Relaxed point defects in Hf3ZnN (Cmcm)

Each is one defect in a periodic cell, named by the atoms that it adds and removes. Nearby atoms may have rearranged, and its site needn't be the most stable one. Unless it was free, the lattice is the bulk crystal's, which may come from another functional.

One interstitial Zn atom (Hf42N14Zn15), relaxed in r2SCAN with the lattice free:
71
Lattice="0 0 8.8081 11.6201 5.6636 0 23.2402 22.6546 -0.0001" pbc="T T T"
N 8.331 5.707 0.003
N 13.261 11.353 0.004
N 16.631 11.353 0.004
N 21.561 17.035 0.003
Hf 6.7 4.275 0.332
Hf 11.571 9.939 0.332
Hf 14.946 9.942 0.311
Hf 16.654 15.477 0.364
Hf 19.945 15.531 0.419
Hf 24.858 21.14 0.364
Hf 33.186 26.859 0.419
Zn 3.326 2.542 2.209
Zn 5.532 2.844 2.209
Hf 11.582 6.084 2.209
Hf 8.365 6.241 2.209
Zn 10.046 8.476 2.209
Zn 12.739 8.507 2.209
Hf 13.298 11.868 2.209
Hf 16.594 11.868 2.209
Zn 14.946 14.138 2.209
Zn 18.277 14.116 2.209
Hf 18.309 17.412 2.209
Hf 21.526 17.568 2.209
Zn 23.235 19.779 2.209
Hf 26.566 22.741 2.209
Zn 31.465 25.467 2.209
Hf 19.945 15.532 3.999
Hf 33.186 26.859 3.999
Hf 6.7 4.275 4.086
Hf 11.571 9.939 4.085
Hf 14.946 9.942 4.107
Hf 16.654 15.477 4.053
Hf 24.858 21.14 4.053
N 8.331 5.707 4.415
N 13.261 11.353 4.414
N 16.631 11.353 4.414
N 18.265 16.982 4.419
N 21.561 17.035 4.415
N 23.247 22.646 4.419
N 26.566 22.569 4.444
Hf 1.703 1.426 4.76
Hf 9.991 7.127 4.827
Hf 14.946 12.798 4.819
Hf 18.277 12.815 4.818
Hf 19.9 18.454 4.827
Hf 23.234 18.478 4.818
Hf 28.189 24.08 4.76
Zn 3.326 2.853 6.613
Hf 8.322 5.156 6.613
Zn 11.688 8.534 6.613
Hf 13.281 10.847 6.613
Hf 16.61 10.847 6.613
Zn 16.61 14.174 6.613
Zn 19.945 14.216 6.613
Hf 18.275 16.455 6.613
Hf 21.569 16.484 6.613
Zn 24.902 19.838 6.613
Zn 21.567 19.88 6.613
Hf 23.237 22.118 6.613
Hf 26.566 22.082 6.613
Zn 29.823 25.525 6.613
Hf 9.991 7.127 8.399
Hf 14.946 12.798 8.407
Hf 18.277 12.815 8.408
Hf 19.9 18.454 8.399
Hf 23.234 18.479 8.408
Hf 1.703 1.426 8.466
Hf 28.189 24.08 8.466
N 18.265 16.982 8.807
N 23.247 22.646 8.807
N 26.566 22.569 8.782
